Relaxed structures from a DFT study of an ordered monolayer of the carboxylic acid C5H10O2 (R-COOH → RCOO* + ½ H2, R = butyl) on bare Ag(111)

They can include metastable forms, forms that only their symmetry keeps from distorting, and reference structures, such as a clean host or a free molecule. Many lattices were held, and may come from another functional. Learned potentials proposed many of the starting structures, and made any amorphous part.

A free molecule (5 C, 10 H and 2 O atoms), relaxed in rev-vdW-DF2:
17
pbc="F F F"
O 0.437 -0.003 -3.528
C -0.345 -0.002 -2.404
O -1.562 -0.001 -2.459
C 0.493 -0.003 -1.15
C -0.332 0 0.132
C 0.54 0.003 1.387
C -0.284 0.003 2.673
H -0.177 -0.003 -4.293
H 1.165 0.873 -1.197
H 1.161 -0.881 -1.196
H -0.998 0.88 0.135
H -0.998 -0.88 0.139
H 1.204 0.886 1.37
H 1.206 -0.879 1.373
H 0.358 0.005 3.566
H -0.935 0.89 2.725
H -0.932 -0.887 2.727

A free molecule (5 C, 10 H and 2 O atoms), relaxed in rev-vdW-DF2:
17
pbc="F F F"
O 0.749 0.768 -2.897
C -0.053 -0.248 -2.448
O -0.142 -1.311 -3.037
C -0.733 0.107 -1.154
C 0.201 -0.14 0.046
C -0.478 0.167 1.381
C 0.444 -0.072 2.576
H 1.184 0.439 -3.713
H -1.034 1.167 -1.174
H -1.632 -0.519 -1.067
H 0.534 -1.193 0.033
H 1.106 0.482 -0.062
H -0.822 1.217 1.38
H -1.385 -0.456 1.479
H 0.781 -1.12 2.613
H 1.342 0.564 2.516
H -0.062 0.151 3.526

A slab (20 Ag, 10 C, 18 H and 4 O atoms), relaxed in rev-vdW-DF2 with the first 10 atoms held:
52
Lattice="-7.2064 2.4964 0 0 -4.9927 0 0 0 36" pbc="T T F"
Ag -2.882 -3.328 1
Ag 0 -3.328 1
Ag -4.324 -0.832 1
Ag -1.441 -0.832 1
Ag -5.765 1.664 1
Ag -1.441 -4.161 3.354
Ag -5.765 -1.664 3.354
Ag -2.883 -1.664 3.354
Ag 0 -1.664 3.354
Ag -4.324 0.832 3.354
Ag -4.34 -2.511 5.745
Ag -1.463 -2.539 5.702
Ag -0.01 -0.051 5.7
Ag -5.776 -0.037 5.712
Ag -2.914 -0.01 5.741
Ag -0.036 -3.404 7.99
Ag -1.464 -0.875 7.988
Ag -2.899 -3.349 8.118
Ag -4.376 -0.861 8.118
Ag -5.798 1.62 8.06
O -5.293 0.454 10.043
O -3.386 -2.241 10.117
O -7.069 -0.952 10.202
O -1.586 -0.852 10.181
C -2.586 -1.434 10.707
C -6.248 -0.123 10.689
C -2.876 -1.053 12.148
H -3.399 -0.079 12.068
C -6.426 0.276 12.144
H -6.914 1.269 12.09
H -4.671 -2.212 12.436
H -1.023 -3.357 12.464
H -1.915 -0.836 12.642
H -5.434 0.449 12.589
C -0.06 -3.186 12.975
H -3.202 -3.021 12.976
C -3.711 -2.039 12.953
H -6.768 -1.676 13.002
H -4.464 -0.568 14.339
C -0.295 -2.69 14.402
H -0.8 -1.707 14.361
C -3.948 -1.544 14.382
H -2.076 -3.902 14.745
H -5.721 -2.752 14.756
H -2.976 -1.347 14.869
H -6.533 -0.012 14.901
C -1.125 -3.657 15.245
C -4.76 -2.513 15.236
H -0.586 -4.602 15.411
H -4.22 -3.461 15.387
H -1.365 -3.232 16.233
H -4.978 -2.093 16.231

A slab (20 Ag, 10 C, 18 H and 4 O atoms), relaxed in rev-vdW-DF2 with the first 10 atoms held:
52
Lattice="-7.2064 2.4964 0 0 -4.9927 0 0 0 36" pbc="T T F"
Ag -2.882 -3.328 1
Ag 0 -3.328 1
Ag -4.324 -0.832 1
Ag -1.441 -0.832 1
Ag -5.765 1.664 1
Ag -1.441 -4.161 3.354
Ag -5.765 -1.664 3.354
Ag -2.883 -1.664 3.354
Ag 0 -1.664 3.354
Ag -4.324 0.832 3.354
Ag -4.332 -2.526 5.715
Ag -1.469 -2.504 5.742
Ag -5.772 -0.046 5.703
Ag -2.899 -0.01 5.746
Ag -0.019 -0.039 5.701
Ag -0.022 -3.367 7.991
Ag -5.798 1.591 7.99
Ag -2.934 -3.351 8.121
Ag -4.356 -0.873 8.073
Ag -1.457 -0.848 8.113
O -3.867 -2.038 10.057
O -1.963 0.262 10.106
O -0.146 -3.363 10.187
O -5.629 1.53 10.202
C -1.155 -3.938 10.706
C -4.815 -2.631 10.697
C -1.446 -3.566 12.149
H -1.973 -2.594 12.074
H -5.489 -1.258 12.115
C -4.996 -2.249 12.156
H -3.235 0.257 12.429
H -6.791 1.588 12.459
H -0.486 -3.348 12.644
H -4.005 -2.076 12.604
C -2.277 0.432 12.949
H -1.762 -0.546 12.968
H -5.325 0.781 12.997
C -5.831 1.763 12.976
H -3.036 -3.1 14.345
C -2.517 -4.075 14.38
C -6.078 -2.746 14.406
H -6.592 -1.769 14.371
H -0.647 -1.472 14.739
H -4.289 -0.295 14.749
H -1.546 -3.878 14.87
H -5.113 -2.559 14.91
C -3.327 -0.06 15.229
C -6.902 1.266 15.239
H -2.786 -1.009 15.369
H -6.36 0.319 15.392
H -3.542 0.351 16.228
H -7.141 1.677 16.233

A slab (20 Ag, 10 C, 18 H and 4 O atoms), relaxed in rev-vdW-DF2 with the first 10 atoms held:
52
Lattice="-7.2064 2.4964 0 0 -4.9927 0 0 0 36" pbc="T T F"
Ag -2.882 -3.328 1
Ag 0 -3.328 1
Ag -4.324 -0.832 1
Ag -1.441 -0.832 1
Ag -5.765 1.664 1
Ag -1.441 -4.161 3.354
Ag -5.765 -1.664 3.354
Ag -2.883 -1.664 3.354
Ag 0 -1.664 3.354
Ag -4.324 0.832 3.354
Ag -4.334 -2.527 5.705
Ag -5.781 -0.039 5.694
Ag -2.886 -0.027 5.723
Ag -0.015 -0.046 5.723
Ag -1.481 -2.509 5.75
Ag -0.008 -3.358 7.984
Ag -4.319 -0.902 8.005
Ag -5.807 1.64 8.03
Ag -2.925 -3.376 8.094
Ag -1.443 -0.849 8.149
O -4.522 1.407 9.946
O -0.459 -3.001 10.105
O -4.549 -0.841 10.219
O -1.534 -0.008 10.278
C -4.706 0.333 10.644
C -1.144 -3.88 10.733
H -2.547 -2.986 12.017
H -6.192 1.007 11.96
C -1.568 -3.491 12.14
C -5.193 0.542 12.067
H -5.951 -1.444 12.43
H -0.877 -2.72 12.51
H -4.559 1.311 12.54
H -2.372 -0.419 12.699
H -4.285 -1.218 12.939
C -5.273 -0.722 12.917
C -1.679 0.332 13.112
H -0.699 -0.175 13.186
C -5.735 -0.432 14.347
H -6.729 0.054 14.317
H -3.12 -3.72 14.413
C -2.135 -4.216 14.502
H -6.466 -2.441 14.789
H -5.059 0.308 14.811
H -1.447 -3.443 14.889
H -2.882 -1.174 15.125
C -5.801 -1.68 15.225
H -4.807 -2.142 15.336
C -2.226 -0.374 15.501
H -1.234 -0.821 15.684
H -6.173 -1.447 16.236
H -2.625 -0.038 16.472

A slab (12 Ag, 5 C, 9 H and 2 O atoms), relaxed in rev-vdW-DF2 with the first 6 atoms held:
28
Lattice="-4.3238 2.4964 0 0 -4.9927 0 0 0 36" pbc="T T F"
Ag 0 -3.328 1
Ag -1.441 -0.832 1
Ag -2.882 1.664 1
Ag -2.883 -1.664 3.354
Ag 0 -1.664 3.354
Ag -1.441 0.832 3.354
Ag -1.439 -2.499 5.738
Ag -2.88 0.022 5.724
Ag -0.007 -0.006 5.743
Ag -2.874 -3.317 8.094
Ag -0.02 -3.297 8.051
Ag -1.413 -0.813 8.073
O -2.821 -0.833 9.936
O -3.068 -3.047 10.351
C -3.048 -1.836 10.714
H -2.248 0.349 12.143
H -0.027 -3.512 12.158
C -3.353 -1.496 12.161
H -3.441 -2.431 12.735
H -1.339 -1.026 12.801
C -2.334 -0.541 12.789
C -2.732 -0.136 14.21
H -3.723 0.355 14.178
H -1.59 -3.272 14.294
H -2.865 -1.041 14.83
C -1.722 0.794 14.876
H -0.733 0.314 14.959
H -2.043 1.077 15.891

A slab (12 Ag, 5 C, 9 H and 2 O atoms), relaxed in rev-vdW-DF2 with the first 6 atoms held:
28
Lattice="-4.3238 2.4964 0 0 -4.9927 0 0 0 36" pbc="T T F"
Ag 0 -3.328 1
Ag -1.441 -0.832 1
Ag -2.882 1.664 1
Ag -2.883 -1.664 3.354
Ag 0 -1.664 3.354
Ag -1.441 0.832 3.354
Ag -1.454 -2.479 5.738
Ag -2.875 0.002 5.73
Ag -4.318 2.476 5.738
Ag -4.32 -0.831 8.01
Ag -1.469 -0.849 8.115
Ag -2.913 1.646 8.094
O -2.149 -3.252 10.181
O -1.014 -0.233 10.224
C -1.313 -4.077 10.688
H -3.965 -0.611 11.5
C -0.554 -3.582 11.913
H -1.145 -2.774 12.368
H -3.912 2.047 12.432
C -0.178 -4.654 12.932
H -1.994 -0.817 12.883
C -1.393 -0.27 13.63
H -3.847 -1.697 13.692
H -2.039 0.544 14.012
H -0.337 -2.004 14.439
C -1.005 -1.196 14.782
H -1.887 -1.666 15.247
H -0.47 -0.638 15.568

A slab (12 Ag, 5 C, 9 H and 2 O atoms), relaxed in rev-vdW-DF2 with the first 6 atoms held:
28
Lattice="-4.3238 2.4964 0 0 -4.9927 0 0 0 36" pbc="T T F"
Ag 0 -3.328 1
Ag -1.441 -0.832 1
Ag -2.882 1.664 1
Ag -2.883 -1.664 3.354
Ag 0 -1.664 3.354
Ag -1.441 0.832 3.354
Ag -0.004 -4.988 5.735
Ag -1.419 -2.507 5.722
Ag -2.887 0.007 5.742
Ag -1.397 -0.819 8.044
Ag -2.876 1.627 8.049
Ag -4.311 -0.841 8.117
O -2.166 -2.131 9.882
O -4.004 -0.917 10.405
C -2.946 -1.529 10.719
H -1.559 0.387 12.113
H -1.58 -2.167 12.217
C -2.501 -1.567 12.169
H -3.283 -2.089 12.75
H -3.213 0.398 12.742
C -2.265 -0.17 12.757
H -0.737 -3.301 14.223
H -0.781 -0.848 14.173
C -1.717 -0.257 14.184
C -1.452 -3.889 14.821
H -2.425 -0.828 14.811
H -2.38 -3.301 14.899
H -1.036 -3.993 15.836

A slab (28 Ag, 10 C, 18 H and 4 O atoms), relaxed in rev-vdW-DF2 with the first 14 atoms held:
60
Lattice="-10.089 -2.4964 0 0 -4.9927 0 0 0 36" pbc="T T F"
Ag -7.206 -5.825 1
Ag -4.324 -5.825 1
Ag -8.648 -3.328 1
Ag -5.765 -3.328 1
Ag -2.882 -3.328 1
Ag 0 -3.328 1
Ag -1.441 -0.832 1
Ag -8.648 -6.657 3.354
Ag -7.206 -4.161 3.354
Ag -4.324 -4.161 3.354
Ag -1.441 -4.161 3.354
Ag -5.765 -1.664 3.354
Ag -2.883 -1.664 3.354
Ag 0 -1.664 3.354
Ag -8.68 -5.01 5.695
Ag -5.788 -5.002 5.717
Ag -2.907 -5.009 5.746
Ag -0.037 -4.994 5.731
Ag -7.216 -2.53 5.73
Ag -4.355 -2.496 5.733
Ag -1.469 -2.509 5.726
Ag -7.253 -5.883 8.047
Ag -8.65 -3.365 8.036
Ag -2.928 -3.302 8.027
Ag -4.398 -5.86 8.089
Ag -5.827 -3.37 8.149
Ag -0.03 -3.355 8.06
Ag -1.479 -0.83 8.087
O -9.703 -5.166 10.14
O -4.955 -4.613 10.083
O -3.122 -3.283 10.244
O -1.051 -0.903 10.281
C -3.954 -4.105 10.725
C -0.167 -1.687 10.75
H -7.708 -3.598 11.245
H -8.674 -7.097 11.339
C -8.402 -3.024 11.89
H -3.535 -5.65 12.082
C -9.676 -3.863 12.116
C -3.754 -4.567 12.156
H -5.74 -2.289 12.248
H -1.706 -3.934 12.33
H -6.751 -5.835 12.386
H -9.427 -4.8 12.64
H -4.721 -4.491 12.682
H -0.319 -0.8 12.713
C -2.642 -3.847 12.909
C -6.459 -1.771 12.905
H -2.869 -2.766 12.964
C -7.68 -2.647 13.183
H -7.379 -3.565 13.722
H -5.932 -1.495 13.833
H -8.379 -2.112 13.854
H -2.234 -5.489 14.254
C -2.45 -4.405 14.32
H -0.371 -3.792 14.556
H -3.4 -4.32 14.883
C -1.332 -3.703 15.089
H -1.545 -2.627 15.205
H -1.198 -4.129 16.095

A slab (28 Ag, 10 C, 18 H and 4 O atoms), relaxed in rev-vdW-DF2 with the first 14 atoms held:
60
Lattice="-10.089 -2.4964 0 0 -4.9927 0 0 0 36" pbc="T T F"
Ag -7.206 -5.825 1
Ag -4.324 -5.825 1
Ag -8.648 -3.328 1
Ag -5.765 -3.328 1
Ag -2.882 -3.328 1
Ag 0 -3.328 1
Ag -1.441 -0.832 1
Ag -8.648 -6.657 3.354
Ag -7.206 -4.161 3.354
Ag -4.324 -4.161 3.354
Ag -1.441 -4.161 3.354
Ag -5.765 -1.664 3.354
Ag -2.883 -1.664 3.354
Ag 0 -1.664 3.354
Ag -8.652 -5.015 5.74
Ag -2.911 -4.981 5.738
Ag -7.236 -2.507 5.715
Ag -4.342 -2.498 5.728
Ag -1.47 -2.511 5.7
Ag -0.02 -0.039 5.72
Ag -5.797 -5.017 5.754
Ag -0.034 -3.386 8.038
Ag -5.781 -3.341 8.026
Ag -1.449 -0.847 8.035
Ag -7.263 -5.885 8.147
Ag -4.371 -5.808 8.083
Ag -8.712 -3.384 8.075
Ag -2.915 -3.324 8.107
O -2.264 -2.071 10.025
O -6.5 -2.349 10.083
O -3.907 -5.515 10.285
O -8.307 -3.711 10.266
C -7.213 -3.222 10.7
C -2.904 -1.175 10.703
H -0.37 -0.396 11.187
H -1.44 -3.97 11.3
C -1.107 -4.879 11.835
H -6.392 -4.819 11.782
C -6.703 -3.781 12.016
H -4.674 -3.044 12.017
C -2.316 -0.817 12.052
H -8.578 -6.47 12.274
H -9.695 -5.106 12.367
H -1.987 -1.738 12.56
H -3.081 -5.31 12.666
H -7.568 -3.873 12.695
C -5.556 -3.03 12.682
H -5.829 -1.967 12.82
C -9.356 -6.008 12.903
C -0.427 -4.476 13.144
H -0.066 -0.39 13.665
H -8.884 -5.69 13.848
H -1.169 -4.009 13.819
H -4.926 -4.712 13.884
C -5.211 -3.653 14.037
H -3.172 -2.893 14.17
H -6.121 -3.673 14.668
C -4.093 -2.92 14.775
H -4.378 -1.876 14.988
H -3.851 -3.405 15.733

A slab (28 Ag, 10 C, 18 H and 4 O atoms), relaxed in rev-vdW-DF2 with the first 14 atoms held:
60
Lattice="-10.089 -2.4964 0 0 -4.9927 0 0 0 36" pbc="T T F"
Ag -7.206 -5.825 1
Ag -4.324 -5.825 1
Ag -8.648 -3.328 1
Ag -5.765 -3.328 1
Ag -2.882 -3.328 1
Ag 0 -3.328 1
Ag -1.441 -0.832 1
Ag -8.648 -6.657 3.354
Ag -7.206 -4.161 3.354
Ag -4.324 -4.161 3.354
Ag -1.441 -4.161 3.354
Ag -5.765 -1.664 3.354
Ag -2.883 -1.664 3.354
Ag 0 -1.664 3.354
Ag -8.672 -5.008 5.702
Ag -5.779 -4.988 5.746
Ag -2.92 -5.009 5.748
Ag -7.221 -2.507 5.71
Ag -1.483 -2.501 5.736
Ag -0.036 -0.017 5.693
Ag -4.344 -2.513 5.755
Ag -10.078 -5.846 8.03
Ag -7.272 -5.839 8.076
Ag -4.389 -5.826 8.082
Ag -8.68 -3.357 8.051
Ag -2.908 -3.351 8.097
Ag -5.844 -3.33 8.103
Ag -1.466 -0.869 8.068
O -0.875 -5.173 10.121
O -2.379 -3.468 10.269
O -5.799 -2.888 10.271
O -4.393 -1.094 10.266
C -1.467 -4.216 10.739
C -5.002 -2.056 10.828
H -9.002 -6.082 11.385
H -10.009 -4.613 11.374
C -9.757 -5.515 11.964
C -0.931 -3.885 12.12
C -4.755 -2.289 12.31
H -4.224 -3.257 12.351
H -7.125 -4.788 12.549
H -8.122 -3.324 12.547
H -3.027 -1.012 12.475
H -0.684 -4.819 12.654
H -1.7 -3.338 12.687
H -5.731 -2.458 12.795
H -4.528 -5.262 13.043
C -3.956 -1.214 13.037
C -7.897 -4.241 13.117
C -9.152 -5.093 13.303
H -8.912 -5.994 13.899
H -9.908 -4.532 13.885
H -7.461 -3.946 14.086
H -2.995 -2.537 14.446
C -3.629 -1.632 14.472
H -1.988 -5.219 14.797
H -4.561 -1.932 14.988
C -2.928 -5.534 15.28
H -3.567 -4.641 15.375
H -2.684 -0.888 16.296
